Relaxed surfaces of Y3ScO6 (R-3)

Miller indices refer to the conventional cell with roughly a = 9.4 Å, c = 10.9 Å. A slab's termination, or an adsorbate's site, needn't be the most stable one. Unless it was free, the lattice is the bulk crystal's, which may come from another functional.

A (21-34) slab (60 O, 10 Sc and 30 Y atoms), relaxed in r2SCAN:
100
Lattice="6.5624 0 0 0.4657 20.9668 0 0 0 24.4839" pbc="T T F"
O 4.547 16.645 7.736
Y 4.696 9.246 7.835
O 6.003 19.007 7.902
O 1.148 5.748 8.001
O 6.331 10.807 7.992
O 2.703 8.587 8.104
O 2.75 13.218 8.11
O 6.189 2.26 8.236
Y 0.66 12.752 8.195
Sc 6.464 17.102 8.244
Y 3.827 18.799 8.191
O 3.963 20.945 8.302
Sc 2.991 6.44 8.367
O 5.003 7.264 8.379
Y 2.862 15.449 8.383
O 3.463 4.469 8.458
O 0.546 15.024 8.459
Y 5.737 0.183 8.598
Y 1.316 3.641 8.626
O 1.955 17.518 8.597
Y 4.626 3.176 9.668
Y 6.598 6.603 9.684
O 4.241 10.345 9.718
O 5.796 12.835 9.87
Y 3.585 12.502 10.014
O 1.291 20.549 10.008
O 2.442 2.362 10.117
Sc 6.219 10.721 10.143
Sc 2.83 0.344 10.217
O 6.5 4.385 10.182
O 2.33 6.834 10.242
Y 2.446 9.09 10.254
O 3.701 14.855 10.255
O 6.238 17.141 10.268
O 1.623 11.432 10.356
O 3.713 19.079 10.383
O 4.859 0.933 10.51
O 0.219 8.812 10.478
Y 5.998 14.931 10.549
Y 1.544 18.424 10.714
O 4.113 4.114 11.72
O 5.529 6.538 11.796
Y 4.83 17.915 11.889
Y 6.474 0.495 11.953
O 1.035 14.382 11.965
Y 3.286 6.217 12.131
Sc 6.097 4.556 12.242
O 3.426 8.584 12.21
O 5.993 10.904 12.202
Sc 3.048 15.039 12.242
O 2.666 17.155 12.217
O 2.205 0.527 12.274
O 3.43 12.923 12.267
O 6.666 19.173 12.282
Y 2.345 2.894 12.353
Y 5.719 8.616 12.531
O 5.061 15.696 12.519
Y 1.266 12.163 12.595
O 0.102 2.573 12.688
O 1.518 4.997 12.764
Y 4.552 11.654 13.77
Y 6.661 15.147 13.935
O 5.412 0.299 14.006
O 0.772 8.178 13.974
O 2.383 10.999 14.101
O 4.474 18.645 14.128
Y 3.185 0.021 14.23
O 3.301 2.277 14.242
O 6.421 12.937 14.216
O 2.396 15.223 14.229
O 5.693 4.726 14.302
Sc 2.801 8.767 14.267
Sc 6.44 19.356 14.341
O 3.189 6.749 14.367
O 4.805 9.529 14.476
Y 2.512 17.576 14.47
O 6.863 17.243 14.614
Y 5.596 2.509 14.8
Y 1.005 5.935 14.816
O 1.856 19.733 14.766
Y 4.315 5.47 15.858
Y 6.456 8.928 15.886
O 4.142 12.56 15.887
O 2.168 4.642 16.026
O 5.551 15.054 16.025
O 0.628 1.848 16.105
Sc 2.64 2.672 16.117
Y 3.235 14.628 16.101
O 6.004 6.851 16.248
O 2.134 9.133 16.182
Sc 6.195 12.976 16.24
Y 2.27 11.279 16.293
Y 5.437 17.326 16.288
O 2.928 0.524 16.38
O 3.347 16.86 16.374
O 4.483 3.363 16.483
O 6.328 19.271 16.492
O 6.656 11.071 16.581
Y 1.401 20.832 16.649
O 1.549 13.433 16.748

A (21-31) slab (48 O, 8 Sc and 24 Y atoms), relaxed in r2SCAN with the first 32 atoms held:
80
Lattice="6.5624 0 0 -0.6986 14.4474 0 0 0 27.0607" pbc="T T F"
Y 3.308 5.193 11.449
Y 1.069 7.87 11.453
Sc 3.048 1.215 11.613
Y 4.329 9.007 11.774
Y 2.091 11.684 11.778
Y 5.304 13.995 11.959
O -0.154 11.985 12.058
O 2.996 13.683 12.111
O 1.037 1.045 12.326
O 2.179 9.471 12.515
O 1.529 5.953 12.602
O 5.757 7.559 12.741
Sc 6.097 5.516 13.101
O -0.126 3.473 13.461
O 4.102 5.079 13.6
O 3.452 1.561 13.687
O 4.594 9.988 13.876
O 1.937 11.796 14.091
O 5.086 13.495 14.144
Y -0.372 11.485 14.243
Y 1.302 2.025 14.428
Y 2.842 13.795 14.424
Sc 2.583 9.817 14.589
Y 4.562 3.162 14.749
Y 2.323 5.839 14.753
Y 5.537 8.15 14.934
O 0.079 6.14 15.033
O 3.229 7.839 15.086
O 0.572 9.647 15.301
O 2.412 3.627 15.49
O 1.762 0.108 15.577
O 5.99 1.715 15.717
O 4.096 2.15 7.736
O 2.902 13.095 7.835
O 4.89 7.28 8.088
O 2.164 9.016 8.091
O 5.358 10.669 8.201
Y -0.092 8.749 8.358
Y 3.183 10.955 8.45
Y 0.949 13.552 8.594
Y 4.608 0.447 8.781
Y 2.573 3.128 8.832
Sc 2.97 7.187 8.76
O 0.417 3.501 9.028
Y 5.793 5.351 9.001
O 3.469 5.127 9.105
O 0.874 6.865 9.315
O 2.52 0.752 9.595
O 1.3 11.719 9.623
O 5.566 13.447 9.632
Sc 5.843 11.349 10.106
O -0.346 9.307 10.473
O 3.863 10.915 10.577
O 3.231 7.418 10.731
O 5.038 1.388 10.852
O 2.447 3.179 11.075
O 5.549 4.907 11.116
Y 0.101 2.883 11.228
Sc 5.627 14.112 16.134
O 5.956 12.073 16.401
O 3.641 13.718 16.537
O 3.013 10.19 16.581
O 4.79 4.114 16.849
O 2.216 5.925 17.057
O 5.249 7.753 17.117
Y 3.044 7.948 17.31
Y -0.138 5.585 17.411
Sc 2.729 3.829 17.468
Y 0.86 10.755 17.48
Y 2.523 0.025 17.726
Y 4.093 11.692 17.678
Y 5.763 2.238 17.857
O 0.322 0.333 17.978
O 0.82 3.653 18.049
O 3.512 1.982 18.079
O 1.373 8.778 18.411
O 2.086 12.347 18.351
O 5.488 10.294 18.643
Sc 6.108 8.322 18.914
O 6.021 6.459 19.299

A (11-23) slab (48 O, 8 Sc and 24 Y atoms), relaxed in r2SCAN with the first 31 atoms held:
80
Lattice="6.5624 0 0 0.2329 14.879 0 0 0 26.6175" pbc="T T F"
O 5.99 3.508 11.283
O 5.785 14.013 11.471
O 3.461 1.17 11.614
Y 1.302 4.803 11.565
O 4.335 11.586 11.712
Y 3.54 13.739 11.778
Y 5.77 1.329 11.922
Sc 6.33 12.095 12.138
Y 6.656 7.982 12.353
Y 2.556 10.451 12.497
O 1.762 12.603 12.563
Y 4.562 4.507 12.71
O 2.402 8.14 12.661
O 0.312 10.177 12.804
O 6.436 5.802 12.992
O 2.412 3.776 13.19
O 0.804 0.995 13.428
Sc 2.816 1.711 13.582
O 4.827 2.427 13.736
O 3.452 14.525 13.974
O 5.99 12.499 14.172
O 5.552 8.125 14.36
O 3.461 10.161 14.503
Y 1.302 13.794 14.454
O 4.102 5.698 14.6
Y 3.308 7.851 14.667
Y 5.77 10.32 14.811
Sc 6.097 6.207 15.026
Y 6.424 2.094 15.241
Y 2.323 4.563 15.386
O 1.529 6.715 15.452
O 1.216 12.858 7.789
Sc 3.125 13.309 8.221
O 3.571 11.444 8.415
O 6.337 9.315 8.489
O 4.571 14.63 8.547
O 5.774 5.081 8.702
Y 1.39 10.755 8.722
O 3.695 7.043 8.829
O 4.324 2.768 8.932
Y 3.577 4.841 8.996
Y 5.917 7.252 9.082
Sc 6.26 3.187 9.289
Y 6.592 13.981 9.301
Y 2.739 1.43 9.599
O 1.755 3.643 9.614
O 0.326 1.256 9.82
Y 4.781 10.35 9.801
O 2.362 14.063 9.946
O 6.586 11.714 10.101
O 2.58 9.665 10.334
O 1.006 6.862 10.582
Sc 2.998 7.635 10.638
O 5.032 8.282 10.902
O 3.439 5.494 11.136
O 2.136 2.216 15.531
Y 4.586 13.474 15.581
O 6.585 4.267 15.767
O 6.428 14.826 15.883
O 2.433 12.848 16.098
O 0.827 10.019 16.308
Sc 2.833 10.716 16.454
O 4.856 11.449 16.626
O 3.25 8.699 16.78
O 3.32 4.049 17.296
O 5.715 6.525 17.269
Y 3.059 1.796 17.415
O 5.405 2.186 17.44
Y 1.13 7.906 17.511
Y 5.361 4.365 17.558
O 4.215 14.626 17.598
Sc 6.044 0.196 17.875
Y 6.551 11.069 18.078
Y 2.383 13.411 18.232
O 1.411 0.736 18.3
Y 4.338 7.883 18.383
O 2.23 11.257 18.356
O 6.767 13.254 18.524
O 6.131 9.064 18.753
O 2.461 7.129 18.92

A (0001) slab (72 O, 12 Sc and 36 Y atoms), relaxed in r2SCAN:
120
Lattice="9.4439 0 0 0 16.3573 0 0 0 26.2557" pbc="T T F"
Sc 0.008 0.011 7.687
O 3.568 12.174 8.513
O 6.595 13.409 8.53
O 3.992 15.399 8.521
O 7.811 0.225 8.625
O 8.266 3.923 8.577
O 1.866 5.164 8.566
O 8.749 7.211 8.617
O 0.622 14.851 8.649
O 1.011 1.294 8.659
O 5.406 6.505 9.031
O 5.8 9.622 8.994
Y 5.52 0.422 9.148
O 2.905 8.41 9.091
Y 2.333 3.221 9.197
Y 7.011 11.332 9.25
Y 1.618 12.733 9.168
Y 6.301 4.609 9.3
Sc 4.724 13.595 9.349
Sc 9.431 5.489 9.414
Y 0.795 8.575 9.414
Y 3.341 6.401 9.795
Y 6.928 7.89 9.766
Y 3.857 10.242 9.765
Y 8.538 2.215 9.873
Y 7.973 14.475 9.854
Y 2.36 16.03 9.869
O 3.682 1.424 9.956
O 6.332 2.359 10.001
O 4.131 4.176 9.996
O 8.39 9.716 10.029
O 1.596 10.736 9.981
O 8.902 12.513 9.965
O 5.922 15.225 10.544
O 0.749 3.568 10.578
O 7.63 5.631 10.648
O 5.438 12.011 10.609
O 2.782 13.92 10.55
O 1.101 6.825 10.684
Sc 4.712 2.698 11.321
Sc 0.001 10.958 11.293
O 6.56 7.957 12.045
O 3.996 9.889 12.033
O 8.353 14.88 12.03
O 1.832 16.171 12.033
O 8.68 1.673 12.058
O 3.621 6.68 12.072
O 0.625 9.356 12.491
O 5.328 1.195 12.648
O 3.096 2.92 12.602
O 5.754 4.007 12.563
O 7.801 11.194 12.574
O 1.01 12.221 12.621
Y 0.87 3.245 12.737
Y 5.545 11.432 12.73
Y 2.385 13.972 12.731
Y 6.204 15.488 12.72
Y 7.123 5.847 12.754
Y 1.49 7.256 12.784
Sc 0 0 13.128
Sc 4.722 8.179 13.128
Y 3.24 0.869 13.536
Y 7.058 2.385 13.524
Y 3.899 4.925 13.525
Y 7.954 9.101 13.472
Y 2.321 10.511 13.502
Y 8.574 13.113 13.519
O 8.434 4.137 13.635
O 4.116 15.162 13.607
O 1.643 5.163 13.681
O 3.69 12.351 13.693
O 6.348 13.437 13.654
O 8.819 7.002 13.765
O 7.612 0.186 14.222
O 1.091 1.478 14.226
O 5.448 6.468 14.223
O 2.884 8.401 14.211
O 5.823 9.678 14.184
O 0.763 14.685 14.198
Sc 4.732 13.659 14.935
Sc -0.001 5.399 14.963
O 4.006 4.346 15.647
O 8.343 9.532 15.571
O 1.813 10.726 15.607
O 3.522 1.132 15.712
O 6.662 2.437 15.705
O 8.695 12.789 15.678
O 1.054 6.641 16.227
O 0.542 3.844 16.29
O 7.848 5.622 16.275
O 5.312 12.181 16.26
O 3.112 13.998 16.255
O 5.762 14.933 16.3
Y 7.084 0.327 16.387
Y 1.47 1.882 16.402
Y 0.905 14.143 16.383
Y 5.587 6.115 16.491
Y 2.516 8.467 16.49
Y 6.103 9.956 16.461
Y 8.649 7.782 16.842
Sc 0.013 10.869 16.842
Sc 4.72 2.762 16.906
Y 2.433 5.026 17.006
Y 3.143 11.749 16.956
Y 7.825 3.624 17.088
Y 7.111 13.136 17.059
Y 3.924 15.935 17.108
O 6.539 7.948 17.165
O 4.038 9.853 17.225
O 3.644 6.735 17.262
O 8.821 1.506 17.607
O 0.695 9.147 17.639
O 8.433 15.063 17.597
O 1.633 16.133 17.631
O 5.452 0.958 17.734
O 2.849 2.948 17.726
O 5.876 4.183 17.743
O 7.578 11.193 17.69
O 1.178 12.434 17.679
Sc 9.436 16.346 18.569
